Relaxed structures: amorphous Zn58In17Sn13Ge12 oxide

A learned potential made each cell by melting and quenching, and DFT then relaxed it at 0 K.

A cell of the glass, with its volume free (Ge5In8O57Sn5Zn25), relaxed in r2SCAN+rVV10:
100
Lattice="10.9485 0 0 0 10.9485 0 0 0 10.9485" pbc="T T T"
O 1.023 8.387 0.012
O 5.724 4.417 0.078
Zn 4.634 9.019 0.114
In 4.041 2.856 0.25
O 3.108 4.816 0.213
O 8.452 1.549 0.464
Ge 1.004 2.149 0.646
O 9.688 6.853 0.72
O 9.683 9.626 0.75
O 5.372 1.478 0.909
In 9.948 4.775 1.006
O 4.89 7.246 0.97
O 3.255 9.985 1.086
Ge 10.67 8.171 1.251
O 7.169 10.432 1.598
O 0.13 1.14 1.806
O 2.313 2.724 1.818
Zn 6.446 4.935 1.779
Sn 9.032 0.371 1.969
Zn 2.183 4.866 1.975
O 8.272 4.746 2.118
O 0.39 4.652 2.513
Zn 6.055 1.606 2.744
Ge 4.559 7.087 2.689
O 0.476 8.215 2.779
Zn 3.609 10.376 2.938
O 5.865 3.509 3.167
O 3.441 5.804 3.179
Zn 6.308 9.669 3.155
O 8.039 1.575 3.341
Zn 1.339 1.783 3.34
O 6.034 6.288 3.252
O 4.534 8.672 3.373
Zn 7.898 3.51 3.461
O 9.82 10.711 3.74
O 5.201 0.276 3.864
Zn 0.555 9.751 3.896
O 2.105 0.045 3.992
O 7.641 8.748 4.101
Zn 10.848 4.418 4.366
In 4.949 4.78 4.495
Zn 9.553 1.673 4.698
O 0.52 2.473 4.906
O 9.095 3.751 4.929
Zn 7.055 7.246 5.009
O 1.119 5.543 5.341
In 8.803 9.686 5.52
Zn 2.71 0.753 5.643
O 10.909 8.92 5.635
Zn 5.724 0.624 5.693
O 6.392 5.687 5.831
Zn 0.788 7.251 5.772
O 3.878 3.847 5.934
O 6.806 2.325 6.316
Zn 2.08 4.277 6.325
O 9.481 0.573 6.386
In 8.029 4.317 6.614
O 7.959 8.098 6.738
O 4.162 1.127 6.778
O 6.966 10.594 6.834
Zn 0.091 1.984 6.919
O 1.438 0.586 7.116
Zn 0.742 9.8 7.243
O 9.539 5.603 7.344
O 2.001 8.055 7.394
O 4.96 8.284 7.352
In 5.074 3.011 7.522
Zn 5.656 6.152 7.622
Sn 7.981 1.231 7.665
O 9.297 2.783 7.807
O 1.178 3.424 7.789
Zn 9.336 7.375 7.857
O 6.565 4.393 8.116
Ge 3.483 8.527 8.227
In 6.769 8.997 8.326
Zn 2.83 1.166 8.413
O 3.972 5.455 8.437
O 10.627 8.749 8.484
In 10.396 4.321 8.801
O 2.976 10.126 8.945
O 3.71 2.769 9.106
Zn 2.388 4.428 9.11
O 6.666 1.881 9.167
Zn 1.061 7.408 9.211
O 8.396 10.817 9.19
O 0.884 5.619 9.513
O 6.266 6.898 9.474
O 8.47 8.332 9.558
Zn 7.199 3.698 9.847
O 3.472 7.765 9.83
Ge 9.694 9.727 9.777
O 5.812 9.983 9.939
O 0.131 10.882 9.872
O 8.747 4.808 10.154
Sn 4.581 6.016 10.281
Zn 8.058 6.63 10.338
O 2.205 1.299 10.599
Sn 1.853 10.223 10.657
Sn 6.829 0.559 10.757
O 0.091 3.335 10.761

A cell of the glass, with its volume free (Ge5In6O55Sn6Zn24), relaxed in r2SCAN+rVV10:
96
Lattice="10.7058 0 0 0 10.7058 0 0 0 10.7058" pbc="T T T"
Zn 10.682 10.331 0.17
O 8.073 6.403 0.374
O 9.333 3.668 0.501
O 6.407 3.787 0.641
Zn 9.937 6.94 0.764
Ge 2.784 2.192 0.895
O 1.151 2.722 0.984
O 6.399 9.074 0.993
O 5.695 0.877 1.064
Sn 4.566 9.94 1.188
O 2.904 0.502 1.331
Zn 7.921 4.772 1.465
Sn 7.518 0.119 1.554
Zn 10.02 2.238 1.694
O 3.843 3.347 1.712
O 10.331 0.304 1.895
O 0.307 6.094 2.128
O 7.9 1.909 2.348
Zn 5.865 2.671 2.318
O 1.201 9.23 2.896
O 8.352 9.6 2.865
Zn 3.666 4.933 3.019
O 4.096 9.445 3.022
Zn 2.506 10.631 3.203
O 3.112 6.782 3.286
Ge 10.171 9.844 3.275
O 5.508 4.473 3.378
O 8.311 4.748 3.404
O 10.42 2.875 3.482
Zn 10.391 4.759 3.497
Sn 1.145 7.298 3.547
O 5.506 1.54 3.913
O 5.995 7.362 3.908
Zn 8.523 2.699 4.009
O 9.988 8.16 4.044
Zn 7.694 8.419 4.253
Sn 6.794 5.567 4.449
Sn 4.214 8.056 4.486
O 2.555 1.204 4.57
O 10.147 0.214 4.665
O 2.853 4.202 4.673
Zn 0.669 1.768 4.864
O 0.534 5.872 4.901
In 4.157 2.589 5.088
Zn 5.837 0.186 5.301
O 2.122 8.131 5.427
O 8.016 6.85 5.521
O 4.416 9.611 5.699
O 7.369 9.699 5.738
Zn 9.94 7.054 5.764
Zn 8.651 0.413 5.854
O 8.383 2.357 5.882
O 0.283 3.413 5.986
Ge 1.799 4.254 6.104
O 6.123 4.677 6.085
Zn 2.856 10.608 6.148
O 4.256 6.908 6.44
O 5.374 1.673 6.591
O 1.113 0.628 6.734
Ge 2.552 7.173 6.86
O 2.817 3.006 6.966
In 6.847 3.019 7.149
Zn 7.803 8.289 7.149
O 1.862 5.613 7.239
O 9.939 8.288 7.302
Zn 9.787 2.983 7.423
Zn 10.69 10.069 7.617
O 9.08 0.507 7.826
In 5.494 5.784 7.758
O 3.452 0.38 8.101
Sn 1.881 1.724 8.309
O 7.292 6.741 8.301
O 8.326 3.815 8.411
O 2.194 7.949 8.409
Zn 4.812 1.724 8.537
O 5.294 3.841 8.557
O 0.461 2.975 8.813
O 7.073 9.315 8.777
Zn 0.191 7.646 8.898
Ge 7.824 0.158 8.999
O 6.764 1.57 9.027
Zn 8.599 5.57 9.166
Zn 2.678 9.73 9.231
O 1.023 0.067 9.335
O 10.423 5.927 9.587
O 4.994 6.43 9.773
O 3.296 2.375 9.893
Zn 7.767 2.975 10.162
Zn 3.112 7.008 10.192
In 6.679 7.683 10.18
In 0.665 4.318 10.419
In 4.564 4.341 10.47
O 8.613 0.3 10.58
O 2.612 5.243 10.572
O 10.518 8.49 10.57
O 3.618 8.813 10.597

A cell of the glass, with its volume free (Ge5In8O59Sn6Zn25), relaxed in r2SCAN+rVV10:
103
Lattice="10.9418 0 0 0 10.9418 0 0 0 10.9418" pbc="T T T"
Zn 4.585 6.255 0.062
O 7.709 2.548 0.179
O 5.871 0.004 0.295
O 5.771 4.621 0.294
O 9.571 6.468 0.423
O 10.284 9.207 0.351
O 1.996 9.771 0.48
Ge 9.2 1.712 0.655
Ge 8.938 8.128 0.703
O 1.054 4.72 0.808
O 4.58 8.138 0.876
Sn 1.054 2.689 1.21
Ge 3.112 8.911 1.524
Zn 10.17 5.141 1.622
O 3.635 5.356 1.594
Zn 0.266 10.32 1.657
Zn 6.104 1.083 1.812
O 4.557 2.436 1.757
O 9.936 3.172 1.752
O 9.165 0.652 2.119
Zn 5.98 3.995 2.203
O 1.183 0.983 2.33
O 8.666 8.384 2.434
Zn 3.212 1.268 2.628
O 3.594 10.24 2.603
O 2.64 7.698 2.687
O 6.955 2.547 2.951
O 1.76 3.345 3.041
Sn 4.383 6.568 3.037
Zn 1.938 5.306 3.057
O 0.03 6.033 3.22
O 0.256 9.342 3.33
Zn 8.179 10.218 3.311
O 6.371 10.796 3.301
Zn 8.761 2.192 3.432
O 5.958 5.397 3.467
O 5.48 8.109 3.738
Sn 10.027 7.821 3.926
Zn 0.673 2.027 4.08
Sn 4.801 9.965 4.244
O 4.177 1.023 4.395
O 3.21 5.841 4.503
Zn 6.101 1.762 4.558
Zn 10.128 4.881 4.582
O 8.741 6.446 4.643
O 10.022 2.966 4.689
In 1.463 9.761 4.935
O 8.671 9.152 4.954
O 7.873 1.15 5.207
In 7.003 7.773 5.188
Zn 5.961 4.748 5.304
O 1.403 0.832 5.402
O 3.332 9.144 5.486
O 5.182 3.02 5.848
Zn 3.646 7.2 5.827
O 0.227 8.187 5.757
In 3.109 1.978 5.927
O 5.916 9.751 5.953
O 7.69 4.337 6.131
O 5.535 6.559 6.171
In 8.706 2.585 6.45
O 10.679 5.274 6.454
Zn 8.82 5.754 6.681
Zn 7.392 10.86 6.716
O 2.288 3.556 6.933
Zn 0.787 6.768 7.14
In 9.541 8.828 7.056
O 7.953 7.462 7.158
O 9.305 10.801 7.427
O 4.264 1.257 7.501
O 2.688 6.725 7.478
Zn 0.531 3.839 7.573
Zn 4.805 10.285 7.553
Ge 5.43 2.678 7.685
Zn 3.373 4.898 7.73
O 7.085 1.974 7.791
O 10.18 2.467 7.913
O 5.229 4.446 8.02
In 6.399 6.262 8.092
O 10.604 7.77 8.531
O 6.553 10.195 8.515
Sn 10.344 0.754 8.909
O 8.08 5.285 8.923
Zn 3.263 7.906 8.906
O 1.001 10.578 8.982
O 0.422 5.139 9.094
O 3.808 9.725 9.146
Zn 9.68 6.247 9.402
O 5.093 7.203 9.359
O 5.279 2.394 9.561
In 6.877 0.957 9.707
O 3.179 4.762 9.843
Zn 2.645 0.167 9.988
Zn 0.693 8.791 9.957
O 8.856 0.453 10.231
Zn 7.354 4.174 10.219
Ge 1.627 5.527 10.292
O 1.99 7.238 10.348
In 5.787 9.104 10.267
O 7.589 8.135 10.594
O 10.801 1.854 10.716
O 2.552 2.055 10.844
Sn 4.172 3.297 10.927

A cell of the glass, with its volume free (Ge5In8O57Sn5Zn25), relaxed in r2SCAN+rVV10:
100
Lattice="10.7864 0 0 0 10.7864 0 0 0 10.7864" pbc="T T T"
O 4.69 0.758 0.18
Zn 5.218 2.587 0.22
O 7.627 10.413 0.243
O 7.135 2.696 0.488
O 6.627 5.337 0.466
O 10.143 0.327 0.571
In 2.413 5.05 0.739
O 3.912 6.512 0.673
Zn 2.56 8.005 0.656
In 10.082 7.08 0.968
O 4.876 9.195 0.972
Zn 8.359 1.398 1.26
In 0.703 2.031 1.3
O 4.189 3.836 1.417
O 1.249 6.67 1.439
O 8.035 7.532 1.357
O 2.309 9.767 1.35
Ge 3.819 10.7 1.595
O 2.816 1.455 1.847
O 9.585 2.946 1.796
O 1.551 3.827 2.2
Zn 4.671 7.605 2.181
Zn 0.623 10.052 2.223
In 5.938 4.603 2.32
Zn 8.177 9.294 2.339
O 10.161 8.685 2.573
O 7.96 0.416 2.965
Zn 7.895 6.519 3.022
O 0.35 0.94 3.124
Sn 3.291 2.983 3.078
Ge 9.449 3.949 3.248
O 5.842 6.499 3.201
O 4.66 10.774 3.163
O 7.789 4.574 3.306
O 10.208 5.545 3.316
O 3.052 7.558 3.344
Zn 6.249 0.994 3.54
O 5.464 2.871 3.548
In 1.534 5.945 3.461
O 7.91 8.196 4.05
Zn 9.381 0.943 4.217
O 3.1 4.694 4.166
O 9.709 2.906 4.654
O 2.811 2.058 4.818
Zn 6.206 7.595 4.822
In 9.851 8.379 4.763
Zn 1.127 0.929 4.963
O 0.909 7.342 4.952
Zn 4.024 0.364 5.057
Sn 2.75 8.328 5.144
O 2.377 10.243 5.183
Zn 6.332 3.275 5.266
O 10.264 10.319 5.314
O 5.778 1.022 5.614
O 4.696 8.593 5.555
In 2.941 3.747 6.125
O 8.347 1.253 6.356
O 7.688 4.047 6.364
O 6.634 6.713 6.494
O 4.995 3.711 6.605
Zn 0.417 6.311 6.635
O 2.126 5.473 6.749
O 7.058 9.459 6.736
O 0.236 1.84 6.822
Sn 9.341 3.013 6.837
O 9.563 7.509 6.756
Ge 6.915 0.391 6.864
Zn 8.383 5.872 7.046
O 2.42 8.123 7.125
Zn 10.319 10.743 7.166
O 10.177 4.816 7.352
Zn 5.868 5.179 7.475
In 5.386 8.159 7.509
O 2.974 2.296 7.746
Zn 8.452 8.613 7.9
Zn 4.937 2.282 7.985
O 6.149 0.815 8.44
Zn 2.646 6.409 8.377
O 4.595 6.425 8.432
O 1.198 10.428 8.383
Zn 1.301 1.543 8.466
Ge 2.431 9.22 8.515
O 9.022 10.44 8.541
O 4.185 9.625 8.691
O 7.44 5.573 8.849
O 9.142 2.991 8.961
O 6.706 8.483 9.235
Zn 2.851 3.408 9.339
Zn 0.002 4.306 9.294
O 4.773 3.678 9.482
O 1.833 5.056 9.556
O 2.006 7.95 9.623
O 1.18 2.572 10.114
Zn 5.045 5.629 10.119
O 9.619 8.366 10.107
Sn 5.779 10.093 10.076
Sn 8.034 4.16 10.205
Ge 9.25 10.077 10.243
Zn 7.412 7.061 10.366
O 9.665 5.247 10.694

A cell of the glass, with its volume free (Ge6In6O58Sn6Zn25), relaxed in r2SCAN+rVV10:
101
Lattice="10.7808 0 0 0 10.7808 0 0 0 10.7808" pbc="T T T"
In 7.941 9.067 0.115
O 1.85 8.383 0.332
Zn 6.18 6.498 0.778
Zn 0.031 7.974 0.907
Zn 3.822 4.182 1.041
Sn 0.624 4.809 1
O 5.732 4.659 1.086
Zn 6.984 1.126 1.212
O 9.25 4.423 1.288
In 2.016 1.729 1.378
O 4.552 7.528 1.382
Zn 9.664 2.444 1.453
O 2.496 5.542 1.589
Zn 4.845 9.476 1.571
O 7.779 6.92 1.9
O 9.517 9.083 1.9
O 6.788 9.646 1.901
O 3.671 2.601 2.129
O 0.628 3.172 2.213
O 10.708 6.26 2.345
O 8.758 1.14 2.38
Ge 3.47 6.737 2.499
O 1.458 0.267 2.735
O 6.131 1.848 2.843
Zn 5.931 3.771 2.863
Sn 8.813 5.524 2.965
O 2.338 7.879 3.133
Sn 7.936 8.532 3.175
O 4.133 10.301 3.168
In 10.26 10.689 3.232
O 4.38 5.679 3.577
O 7.093 4.983 3.895
Zn 7.394 1.012 4.006
Zn 0.82 3.87 4.044
In 4.186 1.698 4.057
Sn 2.375 9.808 4.119
O 9.598 4.025 4.236
In 0.583 7.176 4.194
O 9.102 7.127 4.31
O 6.297 7.998 4.283
O 0.497 9.177 4.406
O 8.457 10.078 4.391
Zn 5.071 9.39 4.723
O 2.368 3.042 4.774
Sn 5.901 6.18 4.974
O 5.097 3.358 5.072
O 1.345 5.519 5.065
O 10.675 0.856 5.234
O 5.764 0.337 5.308
Zn 3.345 4.632 5.267
O 2.919 0.533 5.377
O 3.426 8.671 5.49
O 8.231 1.721 5.655
Ge 9.17 3.213 5.774
In 1.507 1.791 6.23
O 4.422 5.949 6.195
Zn 9.016 7.432 6.307
Sn 9.247 10.671 6.293
O 7.194 6.643 6.64
Zn 6.023 3.048 6.681
O 10.668 3.244 6.657
O 7.891 3.976 6.749
O 10.08 8.92 6.797
Zn 0.746 5.055 6.932
Ge 6.129 0.032 7.009
O 7.562 9.861 7.102
O 9.974 6.08 7.33
Zn 3.13 8.916 7.323
O 2.477 4.512 7.677
Ge 7.458 5.343 7.807
O 6.333 1.56 7.896
O 4.848 10.043 7.969
Zn 4.141 5.747 8.069
O 9.7 0.522 8.234
O 5.881 4.597 8.218
O 1.871 1.991 8.268
O 1.773 9.655 8.548
Zn 10.582 9.446 8.573
O 3.617 7.53 8.716
Ge 2.69 3.417 9.115
Zn 9.881 6.625 9.149
Zn 8.118 1.298 9.273
Zn 0.298 1.583 9.277
Zn 5.136 8.587 9.319
O 8.246 5.497 9.356
Zn 5.099 0.775 9.53
O 4.131 2.456 9.661
O 3.592 4.951 9.931
Zn 5.608 3.752 10.014
O 9.722 8.412 9.979
O 6.566 7.726 10.122
Zn 2.537 6.717 10.169
Ge 2.279 9.843 10.239
O 6.946 0.022 10.253
O 9.661 2.359 10.274
O 0.579 6.122 10.316
Zn 8.398 3.894 10.369
O 7.031 2.564 10.526
O 1.592 3.354 10.593
O 4.024 10.114 10.586
O 1.283 0.444 10.7

A cell of the glass, with its volume free (Ge5In8O57Sn5Zn25), relaxed in r2SCAN+rVV10:
100
Lattice="10.7711 0 0 0 10.7711 0 0 0 10.7711" pbc="T T T"
In 8.52 9.772 0.074
O 5.345 3.275 0.236
In 0.598 7.406 0.415
Sn 5.442 10.441 0.425
O 7.274 0.762 0.512
O 2.575 6.359 0.455
O 10.472 3.049 0.608
O 3.943 9.085 0.611
Zn 2.414 10.263 1.25
Zn 8.629 6.494 1.259
Zn 4.04 2.735 1.627
O 5.025 6.005 1.613
O 7.308 7.915 1.835
O 9.331 10.719 1.809
Zn 9.789 1.841 1.928
Zn 0.647 4.242 1.938
O 10.506 5.977 1.875
O 1.337 8.78 1.888
Ge 3.285 5.766 1.989
O 2.664 4.134 2.107
O 3.276 1.006 2.21
O 5.839 10.479 2.363
Ge 6.338 6.765 2.698
Zn 10.56 9.709 2.746
Zn 7.559 0.489 2.764
O 7.558 5.45 2.766
O 0.404 2.665 3.129
O 5.245 3.224 3.125
Zn 7.099 3.693 3.292
O 8.428 2.319 3.354
O 2.668 6.546 3.407
Zn 1.881 1.529 3.535
Zn 4.511 0.181 3.592
Zn 9.916 6.438 3.702
In 1.908 8.505 4.007
O 1.091 10.554 4.017
O 10.489 8.269 4.051
O 5.625 6.997 4.246
O 7.782 10.366 4.511
O 3.682 9.605 4.716
In 9.975 3.078 4.771
O 0.093 5.114 4.796
Zn 8.743 8.725 4.932
O 3.086 1.967 4.993
Sn 4.758 3.065 5.023
O 8.527 6.825 5.145
O 5.557 1.162 5.178
In 2.061 5.417 5.294
O 6.551 3.995 5.531
Zn 4.444 8.004 5.49
O 3.928 4.718 5.74
Zn 6.807 6.152 5.711
O 2.403 7.415 5.821
Zn 0.382 10.584 5.815
Ge 6.945 0.301 5.893
O 0.456 1.771 5.919
Zn 3.163 0.26 6.028
O 9.472 9.891 6.414
O 9.276 3.797 6.522
Zn 9.566 5.807 6.514
O 6.175 9.788 6.756
O 7.748 1.5 6.926
O 5.481 7.089 6.866
O 1.531 4.201 7.112
O 1.788 10.012 7.089
Ge 1.344 2.456 7.274
Sn 7.443 3.603 7.353
Zn 4.531 5.468 7.471
Zn 1.701 8.006 7.539
O 10.519 7.494 7.564
O 2.905 1.653 7.697
O 7.812 5.552 7.684
Ge 9.531 8.943 7.878
Zn 9.289 1.298 8.237
O 8.04 8.067 8.177
O 5.528 3.931 8.339
Sn 6.065 8.47 8.258
O 3.036 6.306 8.43
O 4.105 9.03 8.496
O 0.215 2.201 8.606
In 2.672 10.579 8.969
O 8.205 2.816 9.13
In 1.649 4.961 9.104
O 9.567 10.284 9.056
Zn 4.175 2.644 9.219
Zn 8.819 6.496 9.173
O 5.426 6.948 9.648
O 1.682 8.383 9.576
O 10.607 5.592 9.746
O 4.452 0.818 9.898
Sn 3.554 7.678 9.939
O 2.568 3.395 10.016
O 6.62 9.405 9.966
Zn 9.423 4.029 10.129
Zn 1.126 2.132 10.411
Zn 6.858 2.311 10.375
In 5.94 5.131 10.367
O 1.507 0.318 10.568
O 7.964 5.307 10.605
O 9.407 7.901 10.725
